Relaxed point defects in HfO2 (Pca21)

Each is one defect in a periodic cell, named by the atoms that it adds and removes. Nearby atoms may have rearranged, and its site needn't be the most stable one. Unless it was free, the lattice is the bulk crystal's, which may come from another functional.

I in place of one O atom (Hf32IO63, charge +1), loosely relaxed in r2SCAN:
96
Lattice="10.4936 0 0 5.2468 -10.0611 0 5.2468 0 -10.1195" pbc="T T T"
Hf 18.492 -6.206 -10.105
O 19.766 -9.927 -8.984
O 14.636 -9.944 -8.864
O 11.854 -5.203 -8.854
O 17.067 -5.204 -8.866
O 9.128 -4.617 -8.902
O 6.709 -0.193 -8.942
O 11.935 -0.204 -8.866
O 14.485 -4.863 -8.85
O 16.443 -7.903 -8.316
O 13.849 -7.276 -8.326
O 11.161 -2.94 -8.279
O 5.896 -2.826 -8.344
O 13.804 -2.17 -8.316
O 8.458 -6.998 -8.218
O 8.545 -2.083 -8.202
I 10.975 -7.96 -8.01
Hf 13.272 -9.074 -7.571
Hf 18.174 -8.847 -7.603
Hf 15.569 -6.198 -7.584
Hf 7.557 -3.762 -7.602
Hf 12.979 -3.85 -7.577
Hf 10.416 -1.236 -7.556
Hf 5.082 -1.138 -7.608
Hf 10.134 -5.615 -7.479
O 9.116 -9.844 -6.364
O 6.575 -0.252 -6.359
O 11.77 -0.159 -6.359
O 14.475 -9.93 -6.275
O 6.422 -5.193 -6.327
O 11.682 -5.123 -6.28
O 14.307 -4.863 -6.316
O 8.972 -4.644 -6.227
O 7.187 -7.884 -5.768
O 15.064 -7.22 -5.786
O 7.117 -2.846 -5.757
O 12.421 -2.813 -5.783
O 4.549 -2.164 -5.817
O 9.84 -2.149 -5.707
O 12.536 -7.976 -5.624
O 9.806 -7.024 -5.598
Hf 10.706 -8.838 -5.083
Hf 8.041 -1.199 -5.055
Hf 13.327 -1.15 -5.087
Hf 15.954 -8.894 -5.041
Hf 8.026 -6.2 -5.015
Hf 13.304 -6.226 -5.019
Hf 5.398 -3.849 -5.037
Hf 10.697 -3.799 -4.942
O 9.3 -9.854 -3.823
O 14.517 -9.875 -3.819
O 6.649 -5.224 -3.781
O 11.938 -5.219 -3.77
O 14.544 -4.858 -3.779
O 6.642 -0.203 -3.818
O 11.919 -0.201 -3.845
O 9.291 -4.829 -3.748
O 3.347 -2.182 -3.267
O 8.576 -2.209 -3.268
O 5.947 -7.941 -3.209
O 11.187 -7.906 -3.23
O 8.539 -7.184 -3.201
O 13.836 -7.204 -3.228
O 5.955 -2.871 -3.226
O 11.242 -2.88 -3.189
Hf 7.743 -8.916 -2.556
Hf 12.93 -8.893 -2.581
Hf 5.081 -1.168 -2.553
Hf 10.302 -1.209 -2.597
Hf 5.077 -6.233 -2.513
Hf 10.318 -6.216 -2.529
Hf 7.7 -3.888 -2.524
Hf 12.993 -3.875 -2.499
O 14.313 -9.929 -1.363
O 1.26 -0.305 -1.375
O 9.094 -9.885 -1.267
O 6.471 -5.263 -1.262
O 11.7 -5.236 -1.268
O 3.86 -4.887 -1.256
O 6.47 -0.206 -1.286
O 9.073 -4.866 -1.247
O 9.786 -2.184 -0.76
O 7.139 -7.943 -0.738
O 12.419 -7.907 -0.716
O 4.505 -7.258 -0.73
O 9.777 -7.222 -0.72
O 1.943 -2.914 -0.67
O 7.162 -2.893 -0.712
O 4.553 -2.189 -0.734
Hf 5.374 -9.044 -0.301
Hf 5.436 -3.865 -0.054
Hf 10.694 -8.902 -0.026
Hf 8.034 -6.245 -0.002
Hf 10.63 -3.885 -0.026
Hf 2.818 -1.222 -0.009
Hf 8.034 -1.195 -0.022

I in place of one O atom (Hf32IO63, charge -1), loosely relaxed in r2SCAN:
96
Lattice="10.4936 0 0 5.2468 -10.0611 0 5.2468 0 -10.1195" pbc="T T T"
Hf 15.957 -8.9 -10.093
Hf 18.509 -6.194 -10.115
Hf 13.201 -1.301 -9.995
O 17.378 -9.984 -8.954
O 19.892 -10.005 -8.968
O 17.07 -5.202 -8.877
O 11.834 -5.085 -8.87
O 14.469 -4.88 -8.881
O 9.163 -4.562 -8.929
O 6.788 -0.193 -8.917
O 14.712 -10.017 -8.839
O 11.496 -2.47 -8.784
O 16.427 -7.848 -8.274
O 13.845 -7.301 -8.347
O 5.938 -2.831 -8.345
O 8.453 -6.979 -8.249
O 13.889 -2.193 -8.233
O 8.587 -2.137 -8.167
I 10.996 -7.908 -8.006
Hf 13.313 -9.12 -7.584
Hf 18.205 -8.767 -7.586
Hf 15.534 -6.173 -7.595
Hf 7.563 -3.813 -7.596
Hf 5.119 -1.153 -7.587
Hf 10.206 -5.5 -7.468
Hf 12.841 -3.812 -7.529
Hf 10.408 -1.524 -7.362
O 9.133 -9.815 -6.365
O 6.586 -0.25 -6.356
O 11.765 -0.179 -6.401
O 14.473 -9.981 -6.252
O 6.413 -5.21 -6.342
O 14.324 -4.817 -6.331
O 11.824 -5.333 -6.212
O 8.923 -4.714 -6.187
O 15.053 -7.231 -5.794
O 7.108 -2.851 -5.773
O 12.379 -2.758 -5.803
O 4.553 -2.13 -5.773
O 7.169 -7.908 -5.729
O 12.558 -8.021 -5.586
O 9.804 -7.063 -5.533
O 9.785 -2.146 -5.516
Hf 15.933 -8.93 -5.053
Hf 10.72 -8.825 -5.081
Hf 5.373 -3.857 -5.061
Hf 13.324 -1.103 -5.099
Hf 8.019 -6.234 -4.999
Hf 13.322 -6.238 -5.023
Hf 10.713 -3.872 -5.023
Hf 8.001 -1.191 -5.014
O 11.896 -0.203 -3.856
O 14.492 -9.867 -3.786
O 9.275 -9.837 -3.819
O 6.611 -5.249 -3.808
O 14.527 -4.865 -3.789
O 9.282 -4.841 -3.763
O 6.61 -0.207 -3.795
O 11.932 -5.224 -3.749
O 5.922 -2.878 -3.274
O 3.314 -2.171 -3.3
O 5.924 -7.947 -3.216
O 11.167 -7.913 -3.218
O 8.512 -7.178 -3.154
O 13.815 -7.215 -3.2
O 11.221 -2.881 -3.201
O 8.518 -2.194 -3.233
Hf 7.694 -3.912 -2.586
Hf 5.061 -1.173 -2.566
Hf 10.251 -1.25 -2.58
Hf 7.705 -8.918 -2.543
Hf 12.908 -8.905 -2.534
Hf 5.052 -6.248 -2.519
Hf 10.317 -6.214 -2.53
Hf 12.961 -3.844 -2.505
O 1.223 -0.312 -1.37
O 9.057 -9.883 -1.254
O 14.257 -9.948 -1.314
O 6.473 -5.288 -1.278
O 11.686 -5.218 -1.263
O 3.851 -4.89 -1.281
O 9.063 -4.871 -1.27
O 6.4 -0.204 -1.272
O 7.179 -2.895 -0.896
O 4.505 -2.221 -0.826
O 7.126 -7.952 -0.734
O 12.395 -7.85 -0.748
O 4.498 -7.277 -0.735
O 9.773 -7.209 -0.707
O 1.933 -2.901 -0.667
O 9.766 -2.201 -0.734
Hf 5.342 -9.071 -0.277
Hf 5.483 -3.826 -0.127
Hf 8.047 -6.252 -0.023
Hf 10.612 -3.884 -0.025
Hf 2.852 -1.223 -0.002

I in place of one O atom (Hf32IO63, charge -3), loosely relaxed in r2SCAN:
96
Lattice="10.4936 0 0 5.2468 -10.0611 0 5.2468 0 -10.1195" pbc="T T T"
Hf 15.983 -8.873 -10.081
Hf 8.118 -1.243 -10.103
Hf 18.691 -6.167 -9.997
Hf 13.172 -1.34 -9.988
O 17.393 -9.972 -8.952
O 19.884 -10.009 -8.969
O 14.703 -9.981 -8.854
O 17.051 -5.211 -8.875
O 11.921 -5.008 -8.879
O 14.485 -4.883 -8.892
O 8.994 -4.296 -8.915
O 6.76 -0.189 -8.934
O 11.504 -2.43 -8.79
O 5.93 -2.819 -8.35
O 13.843 -7.294 -8.328
O 16.417 -7.867 -8.246
O 13.897 -2.175 -8.221
I 10.986 -7.835 -8.085
O 8.411 -6.927 -8.113
O 8.526 -2.017 -8.061
Hf 13.279 -9.126 -7.589
Hf 18.21 -8.764 -7.565
Hf 15.549 -6.162 -7.614
Hf 10.175 -5.434 -7.596
Hf 7.546 -3.806 -7.555
Hf 5.127 -1.139 -7.597
Hf 12.85 -3.788 -7.522
Hf 10.393 -1.518 -7.367
O 9.15 -9.801 -6.358
O 6.586 -0.247 -6.351
O 11.774 -0.177 -6.402
O 11.856 -5.327 -6.276
O 6.408 -5.21 -6.333
O 14.348 -4.796 -6.346
O 14.476 -9.946 -6.248
O 8.906 -4.686 -6.175
O 15.068 -7.215 -5.787
O 12.374 -2.757 -5.782
O 4.551 -2.127 -5.775
O 7.177 -7.916 -5.707
O 7.09 -2.828 -5.716
O 12.554 -8.016 -5.627
O 9.823 -7.085 -5.486
O 9.803 -2.133 -5.502
Hf 15.935 -8.928 -5.054
Hf 10.742 -8.828 -5.063
Hf 13.318 -6.228 -5.076
Hf 5.37 -3.854 -5.059
Hf 10.69 -3.93 -5.098
Hf 13.33 -1.11 -5.095
Hf 8.046 -6.232 -5.015
Hf 8.014 -1.174 -5.007
O 11.908 -0.21 -3.863
O 9.29 -9.851 -3.811
O 14.518 -9.877 -3.771
O 6.609 -5.258 -3.819
O 11.918 -5.253 -3.789
O 9.277 -4.856 -3.758
O 14.507 -4.867 -3.809
O 6.641 -0.201 -3.768
O 13.807 -7.222 -3.262
O 5.902 -2.897 -3.256
O 3.309 -2.18 -3.296
O 5.941 -7.955 -3.237
O 11.179 -7.926 -3.189
O 11.208 -2.911 -3.22
O 8.505 -2.214 -3.235
O 8.516 -7.187 -3.148
Hf 5.043 -6.274 -2.556
Hf 7.683 -3.931 -2.577
Hf 10.247 -1.294 -2.585
Hf 7.712 -8.926 -2.544
Hf 12.939 -8.867 -2.472
Hf 10.33 -6.212 -2.526
Hf 12.934 -3.872 -2.519
Hf 5.063 -1.19 -2.537
O 1.222 -0.342 -1.39
O 14.239 -10.026 -1.311
O 9.05 -9.904 -1.258
O 6.479 -5.357 -1.295
O 11.683 -5.19 -1.3
O 3.882 -4.891 -1.312
O 9.054 -4.892 -1.271
O 6.393 -0.203 -1.253
O 4.478 -7.406 -0.879
O 7.155 -2.932 -0.896
O 4.5 -2.231 -0.808
O 7.145 -7.986 -0.741
O 12.429 -7.835 -0.703
O 9.776 -7.208 -0.7
O 1.929 -2.889 -0.688
O 9.753 -2.239 -0.733
Hf 5.339 -9.125 -0.294
Hf 5.438 -3.926 -0.107
Hf 8.032 -6.262 -0.016
Hf 10.637 -3.915 -0.025

I in place of one O atom (Hf32IO63, charge -2, atomic moments summing to 0.8 μB), loosely relaxed in r2SCAN:
96
Lattice="10.4936 0 0 5.2468 -10.0611 0 5.2468 0 -10.1195" pbc="T T T"
Hf 15.959 -8.9 -10.089
Hf 18.535 -6.193 -10.093
Hf 8.108 -1.235 -10.108
Hf 13.2 -1.311 -9.99
O 17.398 -9.968 -8.97
O 19.908 -10.017 -8.973
O 17.064 -5.216 -8.879
O 11.866 -5.064 -8.885
O 14.477 -4.881 -8.88
O 9.13 -4.497 -8.922
O 6.783 -0.187 -8.927
O 14.708 -10.006 -8.844
O 11.504 -2.455 -8.784
O 16.412 -7.86 -8.264
O 13.84 -7.294 -8.336
O 5.941 -2.833 -8.348
O 8.426 -6.981 -8.237
O 13.899 -2.193 -8.235
O 8.574 -2.103 -8.132
I 10.992 -7.852 -8.023
Hf 13.294 -9.12 -7.589
Hf 18.206 -8.766 -7.582
Hf 15.54 -6.168 -7.601
Hf 7.583 -3.833 -7.591
Hf 5.131 -1.155 -7.591
Hf 12.842 -3.817 -7.528
Hf 10.217 -5.472 -7.426
Hf 10.409 -1.543 -7.346
O 9.14 -9.803 -6.368
O 6.587 -0.241 -6.359
O 11.765 -0.169 -6.408
O 14.473 -9.973 -6.256
O 11.926 -5.335 -6.25
O 6.411 -5.219 -6.34
O 14.364 -4.792 -6.332
O 8.855 -4.665 -6.151
O 15.06 -7.226 -5.789
O 7.083 -2.828 -5.763
O 12.363 -2.734 -5.82
O 4.545 -2.123 -5.774
O 7.174 -7.905 -5.722
O 12.56 -8.02 -5.588
O 9.818 -7.036 -5.523
O 9.797 -2.138 -5.496
Hf 15.933 -8.932 -5.058
Hf 10.725 -8.815 -5.084
Hf 5.379 -3.851 -5.068
Hf 10.696 -3.925 -5.089
Hf 13.321 -1.102 -5.108
Hf 8.017 -6.22 -5
Hf 13.338 -6.231 -5.036
Hf 8.004 -1.191 -5.019
O 11.894 -0.208 -3.86
O 14.496 -9.869 -3.786
O 9.274 -9.838 -3.821
O 11.916 -5.253 -3.759
O 6.604 -5.248 -3.809
O 14.518 -4.863 -3.791
O 6.613 -0.209 -3.799
O 9.278 -4.852 -3.75
O 5.912 -2.884 -3.263
O 3.305 -2.175 -3.303
O 5.925 -7.95 -3.22
O 11.161 -7.924 -3.21
O 8.51 -7.185 -3.154
O 13.814 -7.223 -3.204
O 11.215 -2.904 -3.197
O 8.507 -2.198 -3.231
Hf 7.692 -3.916 -2.582
Hf 10.252 -1.27 -2.586
Hf 5.056 -1.176 -2.566
Hf 7.704 -8.923 -2.544
Hf 12.908 -8.907 -2.527
Hf 5.044 -6.254 -2.523
Hf 10.317 -6.218 -2.527
Hf 12.945 -3.857 -2.514
O 1.223 -0.326 -1.378
O 14.247 -9.964 -1.315
O 9.05 -9.895 -1.257
O 6.469 -5.303 -1.281
O 11.687 -5.217 -1.268
O 3.861 -4.897 -1.28
O 9.058 -4.878 -1.264
O 6.392 -0.204 -1.276
O 7.173 -2.903 -0.894
O 4.494 -7.3 -0.754
O 4.511 -2.223 -0.819
O 7.131 -7.96 -0.739
O 12.394 -7.839 -0.747
O 9.772 -7.212 -0.701
O 1.939 -2.902 -0.672
O 9.763 -2.214 -0.738
Hf 5.342 -9.089 -0.283
Hf 5.475 -3.849 -0.107
Hf 8.038 -6.251 -0.014
Hf 10.624 -3.89 -0.02

I in place of one O atom (Hf32IO63, atomic moments summing to 0.7 μB), loosely relaxed in r2SCAN:
96
Lattice="10.4936 0 0 5.2468 -10.0611 0 5.2468 0 -10.1195" pbc="T T T"
Hf 18.505 -6.203 -10.094
Hf 13.261 -1.215 -10.114
O 19.793 -9.943 -8.981
O 14.644 -9.944 -8.861
O 17.079 -5.195 -8.863
O 14.485 -4.871 -8.855
O 9.164 -4.596 -8.889
O 6.719 -0.188 -8.941
O 11.966 -0.134 -8.868
O 11.86 -5.151 -8.845
O 11.266 -2.748 -8.496
O 16.421 -7.892 -8.301
O 13.827 -7.272 -8.312
O 5.915 -2.825 -8.34
O 13.836 -2.187 -8.318
O 8.431 -7.006 -8.231
O 8.554 -2.09 -8.213
I 10.951 -7.928 -7.984
Hf 13.259 -9.074 -7.568
Hf 18.18 -8.819 -7.599
Hf 15.56 -6.187 -7.582
Hf 7.576 -3.772 -7.596
Hf 12.931 -3.843 -7.561
Hf 10.417 -1.238 -7.556
Hf 5.084 -1.142 -7.606
Hf 10.19 -5.571 -7.431
O 9.111 -9.844 -6.365
O 6.576 -0.259 -6.366
O 11.764 -0.164 -6.358
O 14.472 -9.913 -6.272
O 6.424 -5.204 -6.329
O 14.338 -4.835 -6.323
O 11.803 -5.295 -6.204
O 8.934 -4.69 -6.179
O 7.184 -7.894 -5.757
O 15.066 -7.214 -5.778
O 7.113 -2.848 -5.764
O 12.402 -2.812 -5.82
O 4.546 -2.157 -5.812
O 9.822 -2.15 -5.73
O 12.547 -8.009 -5.593
O 9.81 -7.052 -5.546
Hf 10.714 -8.841 -5.078
Hf 5.392 -3.857 -5.051
Hf 8.047 -1.201 -5.062
Hf 13.32 -1.149 -5.093
Hf 15.948 -8.898 -5.038
Hf 8.02 -6.219 -4.999
Hf 13.316 -6.229 -5.023
Hf 10.701 -3.844 -5.009
O 9.289 -9.854 -3.824
O 14.516 -9.88 -3.812
O 6.631 -5.235 -3.785
O 14.534 -4.859 -3.779
O 6.637 -0.216 -3.815
O 11.917 -0.199 -3.847
O 11.929 -5.233 -3.737
O 9.287 -4.832 -3.743
O 3.339 -2.185 -3.289
O 8.568 -2.213 -3.282
O 5.94 -7.939 -3.205
O 11.171 -7.922 -3.206
O 8.526 -7.18 -3.166
O 13.829 -7.213 -3.204
O 5.945 -2.876 -3.244
O 11.248 -2.867 -3.234
Hf 12.92 -8.9 -2.575
Hf 5.074 -1.176 -2.562
Hf 10.294 -1.232 -2.601
Hf 7.73 -8.917 -2.547
Hf 5.064 -6.235 -2.507
Hf 10.318 -6.209 -2.528
Hf 7.7 -3.893 -2.547
Hf 12.972 -3.869 -2.504
O 14.291 -9.937 -1.352
O 1.251 -0.308 -1.378
O 9.087 -9.879 -1.263
O 6.474 -5.275 -1.259
O 11.69 -5.231 -1.252
O 3.852 -4.885 -1.258
O 6.453 -0.207 -1.278
O 9.068 -4.864 -1.246
O 7.175 -2.884 -0.788
O 4.531 -2.195 -0.777
O 9.785 -2.189 -0.764
O 7.137 -7.949 -0.724
O 12.418 -7.894 -0.715
O 4.507 -7.264 -0.724
O 9.775 -7.209 -0.701
O 1.931 -2.903 -0.681
Hf 5.366 -9.055 -0.296
Hf 5.452 -3.843 -0.072
Hf 10.7 -8.887 -0.019
Hf 8.033 -6.242 0
Hf 10.622 -3.884 -0.016
Hf 2.819 -1.223 -0.013

I in place of one O atom (Hf32IO63, charge +1), loosely relaxed in HSE06:
96
Lattice="10.4936 0 0 5.2468 -10.0611 0 5.2468 0 -10.1195" pbc="T T T"
Hf 18.495 -6.207 -10.101
O 19.776 -9.936 -8.982
O 14.643 -9.947 -8.859
O 11.853 -5.202 -8.85
O 17.07 -5.2 -8.866
O 9.133 -4.625 -8.898
O 6.72 -0.181 -8.935
O 11.941 -0.195 -8.864
O 14.485 -4.869 -8.849
O 16.445 -7.898 -8.319
O 13.844 -7.281 -8.329
O 11.171 -2.928 -8.292
O 5.902 -2.82 -8.35
O 13.811 -2.176 -8.322
O 8.468 -7.009 -8.227
O 8.552 -2.091 -8.213
I 10.957 -7.964 -8.004
Hf 13.283 -9.079 -7.564
Hf 18.169 -8.843 -7.595
Hf 15.562 -6.201 -7.58
Hf 7.556 -3.762 -7.599
Hf 12.973 -3.849 -7.575
Hf 10.415 -1.237 -7.55
Hf 5.082 -1.137 -7.602
Hf 10.129 -5.625 -7.476
O 9.114 -9.848 -6.362
O 6.579 -0.247 -6.357
O 11.77 -0.155 -6.356
O 14.478 -9.936 -6.269
O 6.414 -5.187 -6.327
O 11.672 -5.112 -6.284
O 14.301 -4.869 -6.316
O 8.965 -4.655 -6.227
O 7.182 -7.879 -5.773
O 15.057 -7.226 -5.791
O 7.113 -2.841 -5.766
O 12.416 -2.807 -5.79
O 4.545 -2.168 -5.823
O 9.834 -2.156 -5.717
O 12.526 -7.966 -5.632
O 9.8 -7.032 -5.605
Hf 10.71 -8.836 -5.082
Hf 8.043 -1.198 -5.051
Hf 13.329 -1.153 -5.082
Hf 15.957 -8.894 -5.036
Hf 8.028 -6.204 -5.009
Hf 13.309 -6.229 -5.015
Hf 5.401 -3.848 -5.034
Hf 10.699 -3.797 -4.941
O 9.303 -9.858 -3.819
O 14.52 -9.881 -3.813
O 6.651 -5.216 -3.781
O 11.94 -5.214 -3.772
O 14.547 -4.864 -3.776
O 6.645 -0.196 -3.817
O 11.923 -0.194 -3.842
O 9.292 -4.833 -3.748
O 3.354 -2.186 -3.273
O 8.58 -2.214 -3.275
O 5.952 -7.934 -3.216
O 11.19 -7.901 -3.235
O 8.542 -7.186 -3.204
O 13.84 -7.208 -3.234
O 5.962 -2.864 -3.236
O 11.248 -2.874 -3.2
Hf 12.926 -8.891 -2.577
Hf 10.299 -1.214 -2.593
Hf 7.739 -8.915 -2.55
Hf 5.076 -6.234 -2.508
Hf 10.314 -6.216 -2.525
Hf 7.698 -3.886 -2.521
Hf 12.991 -3.872 -2.497
Hf 5.08 -1.17 -2.548
O 14.313 -9.93 -1.359
O 1.252 -0.295 -1.373
O 9.092 -9.891 -1.263
O 6.47 -5.257 -1.261
O 11.699 -5.231 -1.267
O 3.858 -4.889 -1.254
O 6.47 -0.199 -1.284
O 9.072 -4.872 -1.245
O 9.781 -2.19 -0.767
O 7.132 -7.94 -0.741
O 12.415 -7.901 -0.722
O 4.502 -7.262 -0.737
O 9.773 -7.225 -0.724
O 1.938 -2.908 -0.679
O 7.158 -2.888 -0.72
O 4.55 -2.194 -0.74
Hf 5.372 -9.043 -0.292
Hf 10.699 -8.899 -0.021
Hf 8.036 -6.248 0
Hf 5.44 -3.864 -0.05
Hf 10.631 -3.884 -0.023
Hf 2.82 -1.224 -0.003
Hf 8.038 -1.196 -0.014

I in place of one O atom (Hf32IO63, atomic moments summing to 0.7 μB), loosely relaxed in HSE06:
96
Lattice="10.4936 0 0 5.2468 -10.0611 0 5.2468 0 -10.1195" pbc="T T T"
Hf 13.283 -6.242 -10.117
Hf 18.506 -6.204 -10.091
Hf 13.265 -1.217 -10.106
O 19.802 -9.952 -8.978
O 14.644 -9.947 -8.853
O 17.082 -5.19 -8.861
O 14.487 -4.878 -8.855
O 9.167 -4.605 -8.885
O 6.727 -0.176 -8.939
O 11.974 -0.125 -8.868
O 11.86 -5.146 -8.844
O 11.275 -2.738 -8.505
O 16.423 -7.886 -8.306
O 13.827 -7.276 -8.319
O 5.925 -2.822 -8.346
O 13.841 -2.196 -8.322
O 8.435 -7.018 -8.244
O 8.558 -2.094 -8.221
I 10.943 -7.93 -7.993
Hf 13.261 -9.075 -7.563
Hf 18.175 -8.817 -7.592
Hf 15.557 -6.187 -7.578
Hf 7.577 -3.774 -7.592
Hf 12.923 -3.845 -7.554
Hf 5.084 -1.147 -7.601
Hf 10.415 -1.239 -7.549
Hf 10.195 -5.575 -7.424
O 9.111 -9.85 -6.365
O 6.578 -0.254 -6.364
O 11.763 -0.158 -6.353
O 14.468 -9.919 -6.268
O 6.418 -5.196 -6.328
O 14.332 -4.843 -6.321
O 11.807 -5.293 -6.195
O 8.931 -4.701 -6.18
O 7.175 -7.889 -5.763
O 15.06 -7.22 -5.787
O 7.108 -2.843 -5.772
O 12.398 -2.804 -5.826
O 4.539 -2.161 -5.816
O 9.813 -2.151 -5.736
O 12.544 -8.006 -5.603
O 9.801 -7.057 -5.555
Hf 10.719 -8.837 -5.076
Hf 8.047 -1.202 -5.056
Hf 13.323 -1.15 -5.087
Hf 15.948 -8.899 -5.035
Hf 8.025 -6.222 -4.993
Hf 13.317 -6.233 -5.019
Hf 5.393 -3.855 -5.048
Hf 10.702 -3.844 -5.018
O 9.293 -9.86 -3.821
O 14.521 -9.888 -3.806
O 6.636 -5.227 -3.784
O 14.536 -4.866 -3.779
O 6.643 -0.206 -3.811
O 11.921 -0.19 -3.844
O 11.931 -5.226 -3.739
O 9.291 -4.839 -3.742
O 5.952 -2.87 -3.252
O 3.345 -2.188 -3.293
O 8.575 -2.217 -3.288
O 5.945 -7.933 -3.214
O 11.178 -7.917 -3.212
O 8.532 -7.184 -3.17
O 13.835 -7.219 -3.211
O 11.25 -2.861 -3.248
Hf 12.919 -8.898 -2.564
Hf 5.075 -1.176 -2.558
Hf 10.292 -1.237 -2.594
Hf 7.729 -8.914 -2.543
Hf 5.062 -6.235 -2.504
Hf 10.317 -6.209 -2.523
Hf 7.7 -3.891 -2.543
Hf 12.967 -3.866 -2.504
O 1.242 -0.296 -1.375
O 9.082 -9.886 -1.262
O 14.296 -9.942 -1.344
O 6.47 -5.265 -1.258
O 11.688 -5.222 -1.251
O 3.846 -4.89 -1.26
O 6.45 -0.201 -1.275
O 9.066 -4.869 -1.245
O 7.168 -2.878 -0.794
O 4.523 -2.2 -0.784
O 9.78 -2.195 -0.769
O 7.129 -7.945 -0.729
O 12.409 -7.889 -0.72
O 4.504 -7.268 -0.731
O 9.769 -7.216 -0.706
O 1.927 -2.897 -0.691
Hf 5.364 -9.052 -0.285
Hf 5.45 -3.841 -0.065
Hf 10.702 -8.889 -0.01
Hf 10.626 -3.882 -0.011
Hf 2.822 -1.222 -0.006

I in place of one O atom (Hf32IO63, charge -1), loosely relaxed in HSE06:
96
Lattice="10.4936 0 0 5.2468 -10.0611 0 5.2468 0 -10.1195" pbc="T T T"
Hf 15.961 -8.9 -10.086
Hf 18.507 -6.193 -10.113
Hf 8.103 -1.224 -10.113
Hf 13.209 -1.302 -9.988
O 17.399 -9.966 -8.965
O 19.914 -10.026 -8.973
O 17.077 -5.197 -8.872
O 11.834 -5.085 -8.865
O 14.476 -4.891 -8.881
O 9.166 -4.575 -8.923
O 6.802 -0.178 -8.916
O 14.718 -10.021 -8.836
O 11.506 -2.463 -8.784
O 13.842 -7.303 -8.351
O 5.947 -2.826 -8.355
O 16.427 -7.843 -8.279
O 8.461 -6.992 -8.263
O 13.895 -2.205 -8.24
O 8.594 -2.144 -8.176
I 10.995 -7.896 -8
Hf 13.314 -9.119 -7.582
Hf 18.2 -8.763 -7.576
Hf 15.531 -6.172 -7.59
Hf 7.564 -3.813 -7.591
Hf 5.121 -1.161 -7.581
Hf 10.216 -5.492 -7.456
Hf 12.828 -3.811 -7.52
Hf 10.403 -1.536 -7.355
O 9.13 -9.821 -6.366
O 6.585 -0.243 -6.355
O 11.759 -0.175 -6.398
O 14.469 -9.993 -6.25
O 6.405 -5.202 -6.34
O 14.317 -4.823 -6.328
O 11.827 -5.331 -6.201
O 8.917 -4.724 -6.188
O 15.044 -7.238 -5.803
O 7.1 -2.845 -5.782
O 12.375 -2.749 -5.803
O 4.546 -2.134 -5.778
O 7.159 -7.899 -5.735
O 12.551 -8.017 -5.594
O 9.793 -7.068 -5.544
O 9.773 -2.152 -5.518
Hf 15.931 -8.932 -5.051
Hf 10.721 -8.823 -5.079
Hf 5.374 -3.855 -5.058
Hf 13.326 -1.101 -5.095
Hf 8.021 -6.234 -4.991
Hf 13.322 -6.242 -5.019
Hf 10.713 -3.875 -5.031
Hf 7.997 -1.191 -5.01
O 11.901 -0.192 -3.855
O 14.495 -9.877 -3.785
O 9.276 -9.843 -3.817
O 6.615 -5.239 -3.804
O 14.531 -4.871 -3.788
O 9.286 -4.848 -3.761
O 6.613 -0.199 -3.794
O 11.934 -5.216 -3.746
O 5.927 -2.871 -3.281
O 3.319 -2.175 -3.304
O 5.929 -7.941 -3.226
O 11.172 -7.906 -3.227
O 8.516 -7.18 -3.16
O 13.822 -7.22 -3.206
O 11.224 -2.876 -3.214
O 8.521 -2.199 -3.238
Hf 7.694 -3.91 -2.579
Hf 10.248 -1.252 -2.572
Hf 5.061 -1.17 -2.565
Hf 7.703 -8.917 -2.538
Hf 12.906 -8.904 -2.53
Hf 5.05 -6.248 -2.515
Hf 10.317 -6.215 -2.523
Hf 12.96 -3.845 -2.502
O 1.219 -0.306 -1.372
O 14.256 -9.953 -1.313
O 9.051 -9.894 -1.255
O 6.468 -5.277 -1.275
O 11.681 -5.209 -1.262
O 3.848 -4.895 -1.28
O 9.06 -4.878 -1.269
O 6.395 -0.193 -1.276
O 7.171 -2.89 -0.896
O 12.386 -7.841 -0.759
O 4.504 -2.223 -0.829
O 7.118 -7.946 -0.739
O 4.494 -7.279 -0.739
O 9.766 -7.216 -0.713
O 1.93 -2.894 -0.678
O 9.761 -2.212 -0.744
Hf 5.341 -9.073 -0.28
Hf 5.484 -3.822 -0.113
Hf 8.05 -6.252 -0.017
Hf 10.618 -3.885 -0.018
